Relaxed point defects in Al8CN4O4 (P3)

Each is one defect in a periodic cell, named by the atoms that it adds and removes. Nearby atoms may have rearranged, and its site needn't be the most stable one. Unless it was free, the lattice is the bulk crystal's, which may come from another functional.

One interstitial He atom (Al16C2HeN8O8), relaxed in r2SCAN with the lattice free:
35
Lattice="2.7054 4.686 0 2.7054 -4.686 0 0 9.3719 -15.0792" pbc="T T T"
He 2.728 4.721 -14.978
Al 2.728 10.969 -15.041
C 2.728 7.845 -13.195
N 2.728 10.969 -13.167
O 2.728 4.721 -12.521
Al 1.816 6.319 -12.47
Al 4.506 7.818 -12.47
Al 1.862 9.398 -12.47
O 1.587 6.681 -10.696
O 4.306 7.439 -10.696
O 2.29 9.415 -10.696
Al 2.728 7.845 -9.965
Al 2.728 1.597 -9.918
N 2.728 7.845 -8.097
C 2.728 1.597 -8.038
O 2.728 4.721 -7.803
Al 1.822 3.172 -7.439
Al 4.522 4.711 -7.439
Al 1.839 6.28 -7.439
N 1.81 3.186 -5.518
N 4.516 4.694 -5.518
N 1.858 6.284 -5.518
Al 2.728 -1.527 -4.957
Al 2.728 1.597 -5.044
Al 2.728 4.721 -4.932
N 2.728 -1.527 -3.073
N 2.728 1.597 -3.131
N 2.728 4.721 -2.948
Al 1.87 0.047 -2.52
Al 4.5 1.63 -2.52
Al 1.814 3.115 -2.52
O 2.306 0.052 -0.744
O 4.277 2.005 -0.744
O 1.6 2.735 -0.744
Al 2.728 -1.527 0.001
